Relaxed surfaces of Ba4Sn2O (P21/m)

Miller indices refer to the conventional cell with roughly a = 8.4 Å, b = 7.7 Å, c = 9.0 Å, beta = 104.1°. A slab's termination, or an adsorbate's site, needn't be the most stable one. Unless it was free, the lattice is the bulk crystal's, which may come from another functional.

A (110) slab (16 Ba, 4 O and 8 Sn atoms), relaxed in r2SCAN+rVV10:
28
Lattice="8.8655 0 0 2.0393 11.0191 0 0 0 25.0012" pbc="T T F"
Ba 6.037 2.181 8.147
Ba 2.027 10.003 8.238
Ba 1.852 4.314 8.422
Sn 8.728 7.346 8.68
Ba 5.258 6.916 8.817
O 7.275 0.563 9.308
Sn 2.995 1.17 9.683
O 3.604 5.322 9.86
Sn 7.82 5.028 10.38
Ba 7.741 10.189 10.885
Sn 4.178 9.685 11.036
Ba 8.741 1.628 11.06
Ba 2.096 6.836 11.225
Ba 4.578 3.833 11.633
Ba 6.327 7.186 13.368
Ba 8.808 4.183 13.777
Ba 2.164 9.391 13.942
Sn 6.727 1.334 13.965
Ba 3.164 0.83 14.116
Sn 3.085 5.991 14.621
O 7.301 5.698 15.141
Sn 7.91 9.849 15.318
O 3.63 10.456 15.694
Ba 5.646 4.103 16.184
Sn 2.177 3.673 16.321
Ba 9.053 6.705 16.579
Ba 8.877 1.016 16.763
Ba 4.868 8.838 16.854

A (011) slab (16 Ba, 4 O and 8 Sn atoms), relaxed in r2SCAN+rVV10 with the first 8 atoms held:
28
Lattice="8.3131 0 0 -2.1748 11.4165 0 0 0 27.1066" pbc="T T F"
Ba 2.213 9.811 12.483
Ba 6.356 10.236 12.854
Ba 6.185 2.052 13.191
O 4.067 11.031 13.549
O 2.071 5.332 13.557
Ba 2.129 2.895 13.916
Ba -0.218 6.127 14.253
Ba 3.925 6.552 14.624
Ba 2.275 7.898 8.126
O 1.989 10.165 8.193
Ba -0.268 10.818 8.882
Ba 5.935 0.125 9.069
Ba 6.317 4.699 9.844
Sn 4.832 7.891 10.645
Sn 0.473 2.128 10.719
Sn -0.424 7.68 10.725
Sn 3.504 1.916 10.824
Ba 2.175 5.315 11.068
Ba 3.964 11.047 16.039
Sn 4.81 3.03 16.283
Sn -0.473 2.818 16.387
Sn 6.562 8.682 16.382
Sn 1.306 8.472 16.461
Ba 1.996 0.248 17.263
Ba 2.378 4.822 18.038
Ba 6.406 5.545 18.225
O 4.149 6.198 18.913
Ba 3.864 8.464 18.98

A (21-1) slab (24 Ba, 6 O and 12 Sn atoms), relaxed in r2SCAN+rVV10:
42
Lattice="11.6218 0 0 -0.3482 12.9574 0 0 0 26.3885" pbc="T T F"
Ba 8.524 11.915 8.038
Ba 10.274 7.664 8.147
Ba 8.497 3.348 8.424
Sn 0.209 4.754 8.993
O 9.203 1.163 9.067
Ba 0.057 1.27 9.466
Sn -0.136 10.715 9.528
Ba 6.278 7.13 9.681
O 8.713 7.253 9.995
Sn 6.089 10.758 10.049
Sn 6.466 3.941 11.305
Ba 1.72 7.688 11.252
Ba 2.571 3.701 11.353
Ba 8.194 0.856 11.536
Ba 8.847 9.313 11.451
Ba 3.278 12.131 11.506
Ba 9.738 5.517 11.651
Sn 5.157 9.213 12.287
O 2.388 5.758 12.686
Ba -0.211 11.496 12.889
Sn 11.284 2.271 13.044
Sn 5.197 2.218 13.344
Ba 4.721 5.95 13.5
O 2.123 11.688 13.702
Sn 10.976 8.233 14.101
Ba 6.394 11.929 14.738
Ba 8.287 3.632 14.853
Ba 1.233 5.315 14.883
Ba 7.286 8.133 14.937
Ba 2.288 0.788 15.036
Sn 10.015 0.548 15.084
Ba 2.791 9.758 15.137
Sn 10.044 6.688 16.339
O 7.42 10.193 16.393
Ba 9.855 10.316 16.708
Ba 4.802 3.218 16.922
Sn 4.646 6.731 16.861
O 7.278 3.326 17.322
Sn 4.302 12.692 17.396
Ba 7.984 1.141 17.965
Ba 5.859 9.782 18.241
Ba 7.609 5.531 18.35

A (10-1) slab (16 Ba, 4 O and 8 Sn atoms), relaxed in r2SCAN+rVV10:
28
Lattice="7.5147 0 0 0 10.5615 0 0 0 27.7529" pbc="T T F"
Sn 1.879 4.448 8.361
Ba 1.879 7.865 8.47
Ba 0.006 1.61 9.017
Ba 3.751 1.61 9.017
Sn 5.636 9.16 8.988
Ba 5.636 5.321 9.248
O 5.636 2.879 9.89
O 1.879 7.61 10.918
Ba 1.879 5.219 11.681
Ba 0.004 8.843 11.933
Ba 3.754 8.843 11.933
Sn 1.879 1.425 12.181
Ba 5.636 2.494 12.394
Sn 5.636 5.927 13.079
Sn 1.879 10.365 14.674
Ba 1.879 3.236 15.359
Sn 5.636 4.305 15.572
Ba 3.761 7.449 15.82
Ba 7.511 7.449 15.82
Ba 5.636 0.511 16.071
O 5.636 8.681 16.835
O 1.879 2.851 17.863
Ba 1.879 0.409 18.505
Ba 3.764 4.12 18.735
Ba 7.508 4.12 18.735
Sn 1.879 7.132 18.765
Ba 5.636 8.426 19.283
Sn 5.636 1.282 19.392

A (11-1) slab (24 Ba, 6 O and 12 Sn atoms), relaxed in r2SCAN+rVV10:
42
Lattice="10.5615 0 0 -4.8316 10.1111 0 0 0 30.3591" pbc="T T F"
Ba 3.502 7.675 8.649
Ba -2.913 9.043 8.573
Ba -1.324 3.832 9.003
Sn 0.171 7.506 9.078
O 3.128 0.792 9.26
Ba 5.478 0.822 9.546
Sn 9.211 0.504 10.273
Sn 1.589 5.354 10.393
Ba 5.308 4.877 10.796
O 7.737 4.377 10.88
Ba 1.87 1.87 10.966
Ba -1.727 6.449 11.728
Sn 5.939 8.554 11.803
Ba 2.404 8.388 12.512
Ba 8.145 2.826 12.883
Sn 4.665 2.476 13.323
Ba 1.725 4.626 13.803
Ba -1.658 9.333 13.99
O 2.935 6.708 14.407
Ba 5.324 6.36 14.762
Sn 6.241 0.758 15.205
Sn -1.41 5.886 15.155
Ba 10.07 0.284 15.597
O -2.935 10.047 15.952
Ba 1.658 7.422 16.369
Ba 3.107 2.018 16.556
Sn 0.167 4.168 17.036
Ba 7.248 3.818 17.476
Ba -2.404 8.367 17.847
Ba 6.559 0.195 18.631
Sn 4.622 8.201 18.556
Ba 2.962 4.773 19.393
O 7.656 2.267 19.48
Ba -0.477 1.766 19.563
Sn 3.242 1.29 19.966
Sn 6.182 6.14 20.086
Ba -0.647 5.822 20.813
O 1.703 5.852 21.099
Sn -0.171 9.249 21.281
Ba 6.156 2.812 21.356
Ba -3.502 9.08 21.71
Ba 2.913 7.712 21.786

A (201) slab (32 Ba, 8 O and 16 Sn atoms), relaxed in r2SCAN+rVV10:
56
Lattice="7.5147 0 0 0 21.3497 0 0 0 28.3837" pbc="T T F"
O 5.636 0.337 8.165
Ba 5.636 2.702 8.633
Sn 5.636 6.296 8.618
Ba 3.794 20.432 8.837
Ba 7.478 20.432 8.837
Ba 5.636 13.826 8.87
Ba 1.879 5.491 9.084
Sn 1.879 12.323 9.179
Ba 3.759 9.149 9.4
Ba 7.513 9.149 9.4
Sn 5.636 17.4 9.431
Ba 1.879 15.734 9.799
Sn 1.879 1.945 10.017
O 1.879 7.818 10.191
O 5.636 13.642 11.263
Sn 5.636 19.336 11.742
Ba 5.636 5.541 12.092
Ba 3.76 12.323 12.182
Ba 7.512 12.323 12.182
Sn 1.879 3.882 12.332
Ba 5.636 15.84 12.533
Sn 5.636 9.208 12.587
Ba 1.879 7.53 12.682
Ba 1.879 18.678 12.658
Ba 3.77 0.823 12.888
Ba 7.502 0.823 12.888
Sn 1.879 15.184 13.384
O 1.879 20.907 13.792
O 5.636 5.373 14.592
Sn 5.636 11.096 15
Ba 0.012 4.107 15.496
Ba 3.745 4.107 15.496
Ba 5.636 7.602 15.725
Ba 5.636 18.75 15.702
Sn 1.879 17.072 15.796
Ba 1.879 10.44 15.85
Sn 5.636 1.048 16.052
Ba 0.003 13.957 16.202
Ba 3.755 13.957 16.202
Ba 1.879 20.74 16.292
Sn 1.879 6.944 16.642
O 1.879 12.638 17.121
O 5.636 18.462 18.193
Sn 5.636 2.986 18.366
Ba 5.636 10.546 18.585
Sn 1.879 8.88 18.953
Ba 0.002 17.132 18.984
Ba 3.755 17.132 18.984
Sn 5.636 13.957 19.204
Ba 5.636 20.789 19.3
Ba 0.036 5.848 19.547
Ba 3.721 5.848 19.547
Ba 1.879 12.454 19.514
Ba 1.879 2.228 19.751
Sn 1.879 19.984 19.766
O 1.879 4.594 20.218

A (111) slab (24 Ba, 6 O and 12 Sn atoms), relaxed in r2SCAN+rVV10:
42
Lattice="11.2062 0 0 3.4259 11.1054 0 0 0 27.4259" pbc="T T F"
Ba 4.278 3.844 7.563
Ba 8.297 8.735 8.309
Ba 12.902 10.278 8.445
Ba 9.229 4.896 8.519
Sn 3.125 6.812 8.825
O 9.866 7.035 8.958
Sn 5.949 6.199 9.447
Sn 4.15 0.847 9.526
Ba 1.022 2.161 10.008
O 14.327 11.081 10.145
Ba 11.497 7.249 10.781
Ba 6.713 2.995 10.889
Ba 4.758 9.281 10.904
Sn 9.821 10.507 10.962
Sn 9.848 4.051 12.21
Ba 9.639 0.455 12.26
Ba 3.609 5.223 12.268
Ba 7.988 7.154 12.514
O 5.337 3.46 12.903
Ba 4.121 1.312 13.018
Sn 0.939 2.714 13.545
Sn 13.693 8.392 13.881
Ba 10.511 9.793 14.408
O 9.295 7.646 14.523
Ba 6.644 3.952 14.912
Ba 11.023 5.883 15.157
Sn 4.784 7.054 15.216
Ba 4.994 10.651 15.166
Sn 4.811 0.598 16.464
Ba 9.874 1.824 16.522
Ba 7.919 8.11 16.537
Ba 3.135 3.856 16.645
O 0.305 0.024 17.281
Ba 13.61 8.944 17.418
Sn 10.482 10.258 17.9
Sn 8.683 4.906 17.978
O 4.766 4.071 18.468
Sn 11.507 4.293 18.601
Ba 5.403 6.209 18.907
Ba 1.73 0.827 18.981
Ba 6.335 2.37 19.116
Ba 10.354 7.262 19.863

A (21-1) slab (24 Ba, 6 O and 12 Sn atoms), relaxed in r2SCAN+rVV10 with the first 18 atoms held:
42
Lattice="11.6218 0 0 -0.3482 12.9574 0 0 0 26.6257" pbc="T T F"
Ba 6.43 7.094 11.465
Sn 5.998 10.687 11.482
Ba -0.016 1.374 11.595
Sn 0.068 10.739 11.578
O 8.835 7.213 11.989
Sn 5.955 3.622 12.516
Ba 7.992 0.84 13.244
Ba 8.854 9.334 13.244
Ba 9.687 5.283 13.259
Ba 2.419 3.624 13.382
Ba 1.587 7.675 13.367
Ba 3.282 12.118 13.382
Sn 5.319 9.335 14.11
O 2.438 5.744 14.637
Sn 11.205 2.218 15.048
Ba 11.289 11.583 15.031
Sn 5.276 2.27 15.143
Ba 4.843 5.863 15.16
Ba 1.416 2.564 7.893
O 3.693 2.528 8.44
Ba 4.647 4.498 9.226
Sn 0.956 12.268 9.204
Ba 4.674 0.613 9.497
Ba 8.86 11.975 9.736
Ba 3.005 9.603 9.782
Ba 8.539 3.16 9.867
Sn 2.056 6.473 9.944
Ba 10.341 7.672 9.954
Sn 0.145 4.525 10.54
O 9.185 1.155 10.967
O 2.088 11.803 15.658
Sn 11.128 8.433 16.086
Ba 0.932 5.286 16.671
Sn 9.218 6.485 16.682
Ba 8.269 3.354 16.844
Ba 2.735 9.798 16.759
Ba 2.413 0.982 16.89
Ba 6.6 12.344 17.129
Sn 10.318 0.69 17.422
Ba 6.627 8.459 17.4
O 7.58 10.43 18.186
Ba 9.858 10.393 18.733

A (21-3) slab (40 Ba, 10 O and 20 Sn atoms), relaxed in r2SCAN+rVV10 with the first 36 atoms held:
70
Lattice="12.9621 0 0 4.7763 16.4977 0 0 0 30.1174" pbc="T T F"
Ba 3.552 1.318 12.175
O 13.82 5.93 12.228
Ba 11.868 7.429 12.281
Sn 12.912 1.472 12.473
Sn 8.764 9.697 12.623
Ba 9.808 3.74 12.815
O 7.855 5.24 12.868
Ba 5.161 9.851 12.921
Sn 7.011 0.695 13.194
Ba 11.828 12.089 13.231
Ba 5.736 4.117 13.433
Ba 7.334 12.637 14.174
Ba 14.204 4.665 14.375
Sn 6.059 16.058 14.413
Ba 7.909 6.902 14.685
O 5.215 11.514 14.739
Ba 16.224 13.014 14.791
Sn 4.306 7.057 14.984
Sn 13.12 15.281 15.133
Ba 14.164 9.324 15.326
O 12.212 10.824 15.378
Ba 9.517 15.436 15.432
Ba 11.408 1.175 15.742
Sn 11.367 6.28 15.705
Ba 10.092 9.701 15.944
Ba 6.914 1.724 16.685
Sn 5.639 5.145 16.923
Ba 5.598 10.25 16.886
O 4.795 0.601 17.25
Ba 12.266 12.487 17.196
Ba 2.842 2.1 17.302
Sn 8.663 12.641 17.495
Sn 12.7 4.368 17.644
Ba 5.559 14.909 17.837
Ba 9.097 4.522 17.943
O 16.568 16.409 17.889
Ba 3.513 1.102 8.295
Ba 14.095 14.534 8.418
Ba 11.551 1.383 8.932
O 9.557 0.092 9.517
Sn 10.323 4.462 9.596
Ba 7.672 1.98 9.717
Sn 4.454 4 10.128
O 8.249 16.159 10.211
Ba 13.721 4.244 10.394
Ba 7.614 6.339 10.622
Ba 10.29 14.846 10.579
Ba 6.13 14.8 10.869
Sn 8.544 11.957 11.016
Sn 15.218 12.666 11.218
Ba 3.032 6.912 11.612
Sn 14.629 10.109 12.002
Ba 14.815 15.925 12.073
Ba 2.611 6.413 18.044
Sn 15.759 12.229 18.116
Ba 14.394 15.426 18.506
Sn 15.171 9.672 18.899
Sn 8.882 10.381 19.101
Ba 11.296 7.538 19.248
Ba 7.136 7.492 19.539
Ba 9.812 15.999 19.495
Ba 11.891 1.597 19.724
O 9.177 6.179 19.907
Sn 8.196 1.841 19.99
Ba 4.978 3.86 20.4
Sn 2.327 1.378 20.521
O 3.093 5.748 20.6
Ba 14.061 4.457 21.185
Ba 3.331 7.804 21.699
Ba 9.137 4.738 21.823

A (21-2) slab (32 Ba, 8 O and 16 Sn atoms), relaxed in r2SCAN+rVV10 with the first 26 atoms held:
56
Lattice="10.5615 0 0 -4.8316 16.4816 0 0 0 27.6192" pbc="T T F"
Sn 1.399 5.804 11.563
Ba 3.244 13.93 11.818
O 2.957 1.535 11.891
Ba -3.142 15.907 12.012
Ba 5.208 5.55 12.127
Sn 5.967 9.63 12.215
Sn -0.237 13.704 12.32
Ba 5.353 1.303 12.408
Ba -1.69 7.427 12.523
O 7.605 5.317 12.644
Ba 2.486 9.405 12.717
Sn 9.163 1.049 12.972
Ba 1.69 2.844 13.55
Ba -1.69 10.861 14.069
Sn 1.399 12.656 14.647
Ba 8.075 4.3 14.902
O 2.957 8.388 14.976
Ba 1.69 6.278 15.096
Ba 5.208 12.402 15.211
Sn 0.237 0.001 15.3
Sn 4.594 4.075 15.404
Ba 5.353 8.155 15.493
Ba -1.69 14.279 15.607
O -2.957 12.17 15.728
Ba 2.486 16.257 15.801
Sn -1.399 7.901 16.056
Ba 4.272 13.55 7.904
Sn -3.549 15.593 8.621
Ba 7.539 8.921 8.825
O -1.749 10.859 8.939
Ba 0.32 15.508 9.034
Ba 3.402 7.375 9.117
Ba 0.577 10.934 9.305
O 2.753 14.906 9.304
Ba 8.802 0.6 9.398
Sn 5.962 2.802 9.401
Ba 2.545 2.525 9.623
Sn 0.068 7.397 9.561
Sn 4.343 10.724 9.935
Ba -3.018 12.431 10.253
Ba 8.832 4.166 10.827
Ba 1.729 9.539 16.792
Ba 3.018 1.274 17.366
Sn 6.219 2.981 17.685
Ba -2.545 11.18 17.996
Sn -0.068 6.308 18.058
Sn 4.6 10.903 18.218
Ba 1.76 13.105 18.222
Ba -0.577 2.771 18.314
O 2.977 15.281 18.315
Ba 7.159 6.33 18.502
Ba 5.41 14.679 18.585
O 1.749 2.846 18.68
Ba 3.022 4.784 18.794
Sn -1.282 14.594 18.998
Ba 6.29 0.155 19.715

A (013) slab (32 Ba, 8 O and 16 Sn atoms), relaxed in r2SCAN+rVV10 with the first 18 atoms held:
56
Lattice="8.3131 0 0 -2.1748 24.1267 0 0 0 26.8702" pbc="T T F"
Ba 4.01 23.933 11.575
O 2.071 6.034 12.102
O 4.067 18.093 12.091
Ba 2.129 0.194 12.618
Ba 4.01 20.414 12.917
Ba -0.218 6.41 13.089
Ba 2.213 10.494 13.254
Sn 7.809 2.496 13.37
Sn 1.357 14.555 13.358
Sn 4.781 2.55 13.512
Sn 6.642 14.609 13.501
Ba 3.925 6.611 13.616
Ba 6.356 10.695 13.781
Ba -0.046 20.818 13.953
Ba 4.01 16.911 14.252
O 4.067 11.071 14.768
O -0.104 23.139 14.779
Ba -0.046 17.299 15.295
Sn 2.867 3.401 8.215
Ba 1.965 24.099 8.319
Ba 0.057 0.885 8.409
Sn 0.228 4.41 8.381
Ba 6.492 7.218 8.441
Ba 2.359 10.724 8.603
O 6.094 0.896 9.308
O 2.084 12.699 9.711
Ba 2.217 6.991 9.847
Ba 5.82 3.334 10.161
Ba -0.176 13.116 10.493
Ba 2.269 17.809 10.572
Sn -0.368 9.441 10.67
Sn 4.878 9.295 10.828
Sn 1.298 21.419 10.77
Sn -1.616 21.75 10.753
Ba 3.88 13.655 10.964
Ba 6.374 17.84 11.239
Ba 2.048 3.637 11.55
Ba 4.09 13.468 15.32
Ba 5.902 23.392 15.631
Ba 2.258 3.45 15.906
Sn 1.26 7.81 16.042
Sn 5.58 19.482 16.118
Sn 2.665 19.813 16.1
Sn 6.506 7.664 16.2
Ba 1.695 23.423 16.298
Ba 6.314 3.989 16.378
Ba 0.319 13.771 16.709
Ba 3.921 10.114 17.023
O 4.054 4.406 17.159
O 0.044 16.209 17.562
Ba 3.779 6.381 18.267
Ba -0.353 9.887 18.429
Sn 5.91 12.695 18.489
Ba 6.082 16.22 18.461
Ba 1.998 17.133 18.551
Sn 3.271 13.704 18.655
